Relaxed structures from a DFT study of interstitial O in amorphous In-Ga-Zn oxide (In:Ga:Zn = 1:1:2)

They can include metastable forms and reference structures, such as a clean host or a free molecule. Learned potentials proposed many of the starting structures, and made any amorphous part.

A periodic cell (Ga18In18O91Zn36, charge -1, net moment 1 μB), relaxed in r2SCAN:
163
Lattice="12.801 0 0 0 12.801 0 0 0 12.801" pbc="T T T"
O 10.525 6.304 0.118
In 4.042 8.541 0.104
O 2.023 3.564 0.247
O 3.598 0.508 0.431
O 8.672 11.596 0.435
O 8.763 2.07 0.534
Zn 3.546 4.775 0.572
O 10.246 8.959 0.597
O 5.444 10.22 0.642
O 6.073 2.484 0.669
Zn 12.023 5.15 0.671
Zn 0.511 2.416 0.818
O 2.211 9.265 0.804
O 7.53 4.978 0.937
O 10.983 0.292 1.283
O 11.755 3.405 1.288
O 0.087 11.009 1.341
Zn 5.163 0.984 1.425
Ga 7.593 3.213 1.491
O 0.363 6.456 1.569
Zn 9.559 7.385 1.616
O 7.622 7.796 1.694
Zn 11.302 9.908 1.797
O 0.865 0.908 1.945
Ga 2.618 0.525 1.99
In 10.353 2.117 2.006
O 4.812 7.829 1.97
O 4.683 4.732 2.152
Zn 6.352 9.553 2.199
In 6.254 6.193 2.283
Zn 8.917 11.692 2.315
Ga 12.313 12.509 2.529
O 2.98 11.603 2.592
O 3.705 1.809 2.743
In 1.558 10.032 2.7
O 8.903 3.332 2.831
O 5.711 12.662 2.932
O 10.533 6.495 3.015
Ga 12.33 6.998 3.071
O 12.447 8.887 3.106
O 7.821 10.338 3.176
O 10.712 11.317 3.206
Ga 4.439 3.333 3.333
O 8.447 0.466 3.493
O 11.441 1.17 3.702
Ga 4.213 8.313 3.666
Ga 4.414 11.577 3.764
O 6.192 2.714 3.887
O 7.533 5.537 3.93
O 5.168 9.889 3.881
In 9.642 4.87 4.05
O 0.504 11.575 3.969
Ga 6.725 0.894 4.074
O 2.473 8.672 4.086
O 5.053 6.879 4.414
O 11.588 3.953 4.577
O 0.332 6.41 4.606
In 11.846 10.173 4.748
In 10.042 0.064 4.8
O 3.521 4.016 4.803
Ga 8.148 9.799 4.808
Ga 12.337 2.308 4.853
O 9.926 9.214 4.932
O 1.3 1.802 4.978
Zn 7.001 3.939 5.179
O 3.511 12.168 5.242
Zn 6.761 6.694 5.272
Zn 1.611 12.569 5.294
Zn 4.257 5.574 5.654
In 1.471 7.705 5.721
O 6.193 0.378 5.792
O 8.795 3.687 5.838
O 10.125 6.169 5.831
O 7.688 8.237 5.829
Ga 2.411 2.978 5.862
In 12.235 5.249 6.113
Ga 9.585 7.845 6.072
O 11.002 11.552 6.119
O 0.102 9.164 6.223
O 8.963 0.659 6.442
O 11.601 1.747 6.479
O 6.086 5.26 6.495
O 7.91 10.727 6.489
Zn 4.34 0.358 6.607
O 3.074 6.704 6.681
O 1.18 3.968 6.881
Ga 7.469 12.564 6.926
O 3.616 2.186 6.99
Zn 9.755 2.362 6.969
O 1 12.209 7.099
Zn 9.36 4.96 7.197
Zn 9.835 10.507 7.303
O 0.354 6.645 7.444
Zn 6.834 9.313 7.425
Zn 11.968 12.751 7.438
Zn 0.858 10.407 7.515
O 11.146 4.349 7.717
O 10.04 8.532 7.723
Zn 12.601 2.78 7.904
Zn 3.699 7.963 7.988
Zn 1.867 5.442 8.115
Zn 6.555 5.973 8.243
Zn 11.924 7.903 8.205
O 5.091 9.372 8.297
O 2.425 9.505 8.259
O 4.303 12.76 8.502
O 8.376 5.438 8.724
O 7.278 7.963 8.733
O 7.417 12.491 8.729
O 10.413 11.546 8.806
O 9.451 2.15 8.908
O 12.291 1.005 9.049
In 3.691 2.184 9.025
O 12.65 9.523 9.084
Zn 9.185 0.204 9.328
In 3.687 10.877 9.28
O 2.55 6.811 9.39
Zn 8.55 3.672 9.647
O 2.863 4.201 9.586
Zn 11.499 5.079 9.614
O 5.227 6.32 9.624
In 9.123 7.508 9.571
O 12.727 3.603 9.678
O 11.138 6.91 9.833
Zn 5.965 0.218 9.867
In 1.633 8.543 10.014
Ga 11.294 10.437 9.973
Zn 0.789 0.26 10.248
O 5.389 2.058 10.214
In 5.739 8.473 10.171
In 11.137 2.216 10.424
O 2.382 1.478 10.451
Ga 3.638 5.702 10.54
O 10.072 9.229 10.679
O 10.187 4.066 10.83
O 3.639 9.091 10.783
O 1.963 11.513 10.754
O 4.861 11.639 10.858
In 1.447 3.348 11.051
O 7.349 3.998 11.128
O 9.867 0.563 11.174
Zn 6.332 5.759 11.318
O 8.163 6.808 11.337
O 7.237 9.744 11.356
O 12.098 11.307 11.363
Zn 3.341 0.011 11.487
Ga 5.841 3.023 11.691
O 0.372 8.389 11.693
O 6.851 0.1 11.804
O 12.7 1.574 11.788
O 4.723 4.519 11.751
Zn 11.206 7.821 11.787
O 0.477 5.172 11.877
O 5.669 7.486 12.045
Ga 6.207 11.166 12.091
In 9.015 5.073 12.22
Zn 9.158 10.092 12.164
Zn 11.49 0.03 12.318
O 3.079 6.47 12.265
In 0.971 10.413 12.333
Ga 8.512 0.48 12.45
Zn 7.388 8.146 12.631
Zn 1.266 6.911 12.766

A periodic cell (Ga18In18O91Zn36, charge -1, net moment 1 μB), relaxed in HSE06:
163
Lattice="12.801 0 0 0 12.801 0 0 0 12.801" pbc="T T T"
Zn 1.292 6.98 0.017
O 10.524 6.293 0.107
In 4.052 8.545 0.102
O 2.008 3.577 0.211
O 3.608 0.48 0.446
O 8.709 11.599 0.445
O 8.788 2.05 0.531
Zn 3.536 4.764 0.569
O 10.246 8.951 0.6
O 5.459 10.199 0.631
O 6.102 2.477 0.658
Zn 12.029 5.163 0.7
Zn 0.526 2.417 0.813
O 2.21 9.252 0.796
O 7.557 4.97 0.926
O 11.013 0.306 1.282
O 11.773 3.41 1.296
O 0.096 11.001 1.339
Zn 5.154 1.011 1.44
Ga 7.63 3.207 1.458
O 0.36 6.474 1.585
Zn 9.555 7.37 1.606
O 7.613 7.77 1.685
Zn 11.296 9.918 1.799
O 0.874 0.906 1.946
Ga 2.622 0.52 1.994
In 10.379 2.124 1.99
O 4.817 7.813 1.959
O 4.69 4.722 2.155
Zn 6.338 9.53 2.209
In 6.259 6.172 2.27
Zn 8.88 11.681 2.335
Ga 12.321 12.512 2.525
O 2.962 11.599 2.605
O 3.693 1.833 2.724
In 1.549 10.027 2.692
O 8.916 3.318 2.818
O 10.527 6.476 3.009
O 5.684 12.673 2.954
Ga 12.314 7.005 3.079
O 12.434 8.891 3.111
O 7.81 10.307 3.192
O 10.701 11.32 3.201
Ga 4.435 3.336 3.351
O 8.417 0.438 3.523
Ga 4.2 8.301 3.645
O 11.43 1.176 3.704
Ga 4.397 11.572 3.77
O 6.163 2.701 3.938
O 7.529 5.526 3.918
O 5.135 9.881 3.868
In 9.637 4.856 4.045
O 0.495 11.575 3.957
Ga 6.704 0.888 4.1
O 2.458 8.653 4.051
O 5.043 6.884 4.408
O 11.582 3.955 4.585
O 0.318 6.407 4.605
In 11.847 10.186 4.741
In 10.038 0.064 4.785
O 3.516 4.017 4.819
Ga 8.159 9.795 4.823
Ga 12.329 2.31 4.854
O 1.292 1.815 4.988
O 9.932 9.221 4.955
Zn 6.994 3.943 5.192
Zn 6.756 6.696 5.246
O 3.508 12.175 5.247
Zn 1.604 12.568 5.294
Zn 4.248 5.593 5.655
In 1.458 7.702 5.693
O 6.193 0.37 5.818
O 8.793 3.688 5.834
O 10.119 6.171 5.817
O 7.694 8.229 5.827
Ga 2.404 2.982 5.874
In 12.23 5.248 6.108
Ga 9.587 7.843 6.075
O 10.997 11.559 6.099
O 0.136 9.184 6.185
O 8.967 0.65 6.427
O 11.602 1.757 6.478
O 6.081 5.279 6.492
O 7.911 10.721 6.495
Zn 4.337 0.358 6.621
O 3.058 6.737 6.666
O 1.177 3.979 6.883
Ga 7.481 12.56 6.929
O 3.596 2.186 7.012
Zn 9.752 2.352 6.961
O 0.986 12.195 7.09
Zn 9.361 4.965 7.181
Zn 9.853 10.504 7.292
O 0.337 6.649 7.425
Zn 6.837 9.306 7.428
Zn 11.973 12.764 7.425
Zn 0.868 10.392 7.512
O 11.146 4.353 7.704
O 10.041 8.523 7.723
Zn 12.601 2.792 7.91
Zn 3.68 7.983 7.988
Zn 1.854 5.464 8.111
Zn 6.559 5.968 8.246
Zn 11.917 7.883 8.236
O 5.096 9.368 8.309
O 2.437 9.534 8.293
O 4.301 12.755 8.516
O 8.378 5.43 8.714
O 7.282 7.964 8.743
O 7.43 12.505 8.727
O 10.43 11.534 8.802
O 9.462 2.15 8.904
O 12.295 1.014 9.047
In 3.701 2.195 9.035
O 12.658 9.506 9.086
Zn 9.205 0.2 9.323
In 3.702 10.883 9.298
O 2.544 6.825 9.39
Zn 8.549 3.665 9.645
O 2.863 4.212 9.595
Zn 11.449 5.06 9.593
O 5.22 6.321 9.62
In 9.118 7.519 9.576
O 12.719 3.612 9.695
O 11.114 6.898 9.839
Zn 5.975 0.22 9.87
In 1.651 8.556 10.026
Ga 11.307 10.429 9.971
O 5.388 2.061 10.221
In 5.739 8.466 10.166
Zn 0.799 0.28 10.252
O 2.392 1.49 10.445
In 11.143 2.212 10.418
Ga 3.631 5.715 10.546
O 10.078 9.228 10.673
O 10.177 4.045 10.837
O 3.648 9.096 10.789
O 1.963 11.521 10.781
O 4.868 11.644 10.864
In 1.45 3.351 11.037
O 7.348 4 11.123
O 9.877 0.566 11.169
Zn 6.325 5.757 11.302
O 8.161 6.806 11.326
O 7.243 9.734 11.358
O 12.093 11.289 11.371
Zn 3.345 0.022 11.494
Ga 5.843 3.035 11.691
O 0.383 8.405 11.687
O 6.878 0.071 11.798
O 12.7 1.575 11.776
O 4.725 4.524 11.752
Zn 11.205 7.825 11.79
O 0.497 5.203 11.893
O 5.659 7.488 12.024
Ga 6.211 11.153 12.083
In 9.016 5.087 12.196
Zn 9.167 10.09 12.166
Zn 11.497 0.032 12.309
O 3.08 6.482 12.265
In 0.972 10.419 12.335
Ga 8.529 0.466 12.447
Zn 7.371 8.133 12.626

A periodic cell (Ga18In18O91Zn36, charge -2), relaxed in r2SCAN:
163
Lattice="12.801 0 0 0 12.801 0 0 0 12.801" pbc="T T T"
O 10.492 6.313 0.14
In 4.013 8.524 0.102
O 2.151 3.386 0.226
O 3.643 0.365 0.449
Zn 3.524 4.711 0.547
O 8.643 11.591 0.461
O 8.707 2.036 0.597
Zn 12.026 5.136 0.634
O 10.232 8.967 0.607
O 5.44 10.201 0.648
O 6.042 2.487 0.677
Zn 0.565 2.395 0.781
O 2.232 9.33 0.802
O 7.488 4.946 0.981
O 11.791 3.377 1.226
O 10.96 0.268 1.27
O 0.087 11.002 1.344
Zn 5.188 0.942 1.407
O 0.367 6.437 1.545
Ga 7.549 3.187 1.578
Zn 9.546 7.391 1.634
O 7.606 7.8 1.688
Zn 11.308 9.903 1.8
O 0.879 0.874 1.915
Ga 2.633 0.505 1.98
In 10.376 2.124 1.97
O 4.787 7.816 1.962
O 4.659 4.738 2.138
Zn 6.373 9.57 2.2
In 6.23 6.196 2.282
Zn 8.961 11.717 2.338
Ga 12.311 12.501 2.514
O 2.983 11.602 2.647
O 3.736 1.77 2.744
In 1.56 10.032 2.702
O 8.95 3.347 2.825
O 5.748 12.648 2.942
O 10.531 6.506 3.032
Ga 12.34 6.979 3.049
O 12.456 8.872 3.099
O 7.843 10.349 3.177
O 10.736 11.315 3.211
Ga 4.446 3.319 3.288
O 8.493 0.462 3.551
O 11.475 1.17 3.644
Ga 4.214 8.317 3.658
O 6.256 2.73 3.769
Ga 4.44 11.577 3.779
O 7.534 5.556 3.918
O 5.186 9.882 3.882
O 0.51 11.569 3.974
Ga 6.762 0.898 4.068
In 9.656 4.868 4.064
O 2.477 8.671 4.088
O 5.057 6.883 4.406
O 11.632 3.936 4.493
O 0.344 6.383 4.584
In 11.844 10.168 4.739
Ga 12.386 2.299 4.797
O 3.57 3.99 4.793
Ga 8.161 9.818 4.814
In 10.113 0.142 4.866
O 1.351 1.791 4.946
O 9.927 9.206 4.926
Zn 7.008 3.954 5.143
Zn 6.768 6.708 5.265
O 3.554 12.166 5.269
Zn 1.643 12.547 5.284
Zn 4.26 5.576 5.642
In 1.461 7.685 5.708
O 6.221 0.444 5.798
O 8.782 3.714 5.818
O 10.144 6.175 5.847
O 7.689 8.252 5.835
Ga 2.44 2.969 5.852
In 12.239 5.204 6.084
Ga 9.59 7.848 6.077
O 11.002 11.525 6.13
O 0.104 9.149 6.202
O 11.618 1.632 6.361
O 8.999 0.703 6.5
O 6.087 5.268 6.482
O 7.909 10.752 6.49
Zn 4.366 0.379 6.624
O 3.073 6.705 6.667
O 1.199 3.949 6.861
Ga 7.495 12.603 6.929
O 3.644 2.206 7.001
Zn 9.85 2.428 6.978
O 1.034 12.18 7.089
Zn 9.389 4.966 7.217
Zn 9.832 10.503 7.321
O 0.333 6.612 7.423
Zn 6.832 9.33 7.427
Zn 12.006 12.727 7.417
O 11.112 4.12 7.501
Zn 0.838 10.381 7.506
O 10.035 8.528 7.732
Zn 12.589 2.782 7.89
Zn 3.684 7.97 7.983
Zn 1.842 5.434 8.117
Zn 6.559 5.987 8.227
Zn 11.907 7.84 8.233
O 5.081 9.386 8.288
O 2.414 9.511 8.264
O 4.293 12.777 8.511
O 8.38 5.453 8.721
O 7.274 7.976 8.737
O 7.407 12.509 8.732
O 10.396 11.542 8.824
O 9.46 2.171 8.931
O 12.287 1.017 8.999
In 3.676 2.219 9.04
O 12.625 9.501 9.069
Zn 9.183 0.225 9.324
In 3.656 10.898 9.283
O 2.538 6.83 9.371
O 2.855 4.234 9.575
O 5.219 6.34 9.598
In 9.111 7.489 9.586
O 12.713 3.603 9.666
Zn 8.607 3.717 9.675
Zn 5.952 0.226 9.871
O 11.114 6.92 9.854
In 1.616 8.55 10.018
Ga 11.278 10.419 9.976
Zn 0.782 0.326 10.248
O 5.374 2.064 10.231
In 5.723 8.496 10.163
Zn 11.773 5.2 10.283
In 11.136 2.231 10.395
O 2.368 1.526 10.459
Ga 3.637 5.725 10.527
O 10.037 9.233 10.69
O 1.943 11.552 10.739
O 3.619 9.102 10.782
O 10.196 4.065 10.935
O 4.841 11.649 10.854
In 1.429 3.462 11.094
O 7.357 4.002 11.133
O 9.833 0.575 11.182
Zn 6.326 5.769 11.289
O 8.139 6.798 11.353
O 7.212 9.755 11.352
O 12.065 11.276 11.379
Zn 3.325 0.077 11.467
Ga 5.846 3.035 11.701
O 4.74 4.541 11.729
O 0.308 5.282 11.725
O 0.359 8.424 11.699
O 6.823 0.101 11.824
O 12.669 1.535 11.759
Zn 11.185 7.857 11.824
O 5.644 7.494 12.028
Ga 6.17 11.17 12.098
O 3.05 6.453 12.241
Zn 9.139 10.108 12.174
Zn 11.459 0.024 12.296
In 8.971 5.065 12.287
In 0.977 10.441 12.327
Ga 8.489 0.472 12.465
Zn 7.359 8.158 12.627
Zn 1.198 6.827 12.665

A periodic cell (Ga18In18O91Zn36, charge -2), relaxed in HSE06:
163
Lattice="12.801 0 0 0 12.801 0 0 0 12.801" pbc="T T T"
O 10.49 6.308 0.125
In 4.018 8.53 0.101
O 2.141 3.399 0.208
O 3.647 0.376 0.467
O 8.678 11.596 0.469
O 8.758 2.029 0.56
Zn 3.534 4.699 0.552
Zn 12.029 5.139 0.635
O 10.23 8.96 0.607
O 5.46 10.182 0.637
O 6.088 2.477 0.662
Zn 0.573 2.392 0.781
O 2.248 9.35 0.796
O 7.52 4.955 0.955
O 11.81 3.384 1.248
O 10.989 0.285 1.265
O 0.092 10.997 1.339
Zn 5.174 0.984 1.437
Ga 7.611 3.192 1.494
O 0.358 6.45 1.543
Zn 9.54 7.378 1.624
O 7.594 7.779 1.683
Zn 11.304 9.91 1.797
O 0.883 0.875 1.923
O 4.787 7.795 1.949
Ga 2.634 0.508 1.99
In 10.401 2.129 1.957
O 4.68 4.717 2.15
Zn 6.357 9.552 2.212
In 6.236 6.176 2.276
Zn 8.922 11.707 2.36
Ga 12.312 12.501 2.51
O 3.719 1.804 2.73
In 1.553 10.033 2.691
O 2.965 11.608 2.66
O 8.944 3.325 2.804
O 10.521 6.482 3.021
Ga 12.322 6.979 3.042
O 5.719 12.666 2.97
O 12.443 8.871 3.098
O 7.826 10.323 3.197
O 10.723 11.315 3.2
Ga 4.445 3.323 3.334
O 8.457 0.437 3.583
O 11.458 1.17 3.65
Ga 4.198 8.304 3.634
Ga 4.421 11.575 3.787
O 6.196 2.708 3.897
O 7.526 5.541 3.909
O 5.148 9.875 3.864
O 2.461 8.653 4.049
O 0.5 11.567 3.96
Ga 6.734 0.893 4.109
In 9.643 4.849 4.055
O 5.048 6.888 4.399
O 11.617 3.933 4.499
O 0.326 6.378 4.573
In 11.843 10.178 4.726
Ga 12.373 2.298 4.798
O 3.546 4.005 4.815
Ga 8.171 9.814 4.831
In 10.098 0.142 4.856
O 9.932 9.211 4.945
O 1.337 1.803 4.959
Zn 6.997 3.957 5.18
Zn 6.762 6.71 5.241
O 3.545 12.168 5.276
Zn 1.632 12.546 5.284
Zn 4.249 5.599 5.647
In 1.443 7.682 5.67
O 6.215 0.405 5.833
O 8.784 3.72 5.815
O 10.138 6.176 5.828
O 7.694 8.244 5.832
Ga 2.426 2.973 5.869
In 12.232 5.203 6.073
Ga 9.59 7.843 6.076
O 10.994 11.533 6.104
O 0.134 9.17 6.162
O 11.614 1.642 6.364
O 8.997 0.699 6.491
O 6.079 5.294 6.487
O 7.916 10.74 6.5
Zn 4.358 0.372 6.643
O 3.054 6.746 6.65
O 1.193 3.962 6.866
Ga 7.508 12.591 6.94
O 3.618 2.201 7.024
Zn 9.848 2.426 6.973
O 1.015 12.167 7.08
Zn 9.401 4.974 7.206
Zn 9.856 10.495 7.308
O 0.317 6.618 7.397
Zn 6.836 9.322 7.433
Zn 12.005 12.741 7.408
O 11.118 4.133 7.496
Zn 0.849 10.366 7.5
O 10.036 8.515 7.729
Zn 12.583 2.796 7.894
Zn 3.665 7.998 7.975
Zn 1.832 5.46 8.106
Zn 6.566 5.984 8.235
Zn 11.9 7.821 8.256
O 5.087 9.383 8.302
O 2.426 9.544 8.298
O 4.289 12.769 8.532
O 8.388 5.451 8.713
O 7.277 7.976 8.748
O 7.424 12.512 8.737
O 10.423 11.53 8.812
O 9.475 2.171 8.93
O 12.294 1.026 9
In 3.682 2.228 9.052
O 12.635 9.481 9.069
Zn 9.207 0.217 9.315
In 3.668 10.905 9.311
O 2.535 6.843 9.367
O 2.855 4.244 9.584
O 5.217 6.336 9.601
In 9.109 7.5 9.587
O 12.71 3.601 9.679
Zn 8.616 3.715 9.669
Zn 5.962 0.224 9.874
O 11.094 6.91 9.861
In 1.633 8.561 10.026
Ga 11.295 10.411 9.972
O 5.378 2.066 10.229
In 5.723 8.488 10.16
Zn 0.798 0.351 10.25
Zn 11.76 5.191 10.301
In 11.144 2.226 10.391
O 2.38 1.544 10.463
Ga 3.635 5.733 10.526
O 10.045 9.235 10.681
O 3.628 9.104 10.787
O 1.947 11.565 10.766
O 10.194 4.047 10.943
O 4.848 11.655 10.868
In 1.431 3.478 11.087
O 7.359 4.005 11.123
O 9.854 0.564 11.17
Zn 6.319 5.768 11.284
O 8.132 6.806 11.339
O 7.219 9.746 11.355
O 12.068 11.255 11.384
Zn 3.329 0.086 11.485
Ga 5.854 3.042 11.692
O 4.745 4.537 11.733
O 0.307 5.285 11.724
O 0.38 8.432 11.692
O 6.857 0.075 11.812
O 12.668 1.54 11.754
Zn 11.188 7.867 11.824
O 5.629 7.497 12.011
Ga 6.18 11.16 12.092
In 8.976 5.093 12.246
O 3.053 6.449 12.235
Zn 9.147 10.105 12.173
Zn 11.475 0.021 12.288
In 0.982 10.443 12.33
Ga 8.516 0.457 12.453
Zn 7.335 8.15 12.627
Zn 1.201 6.821 12.663
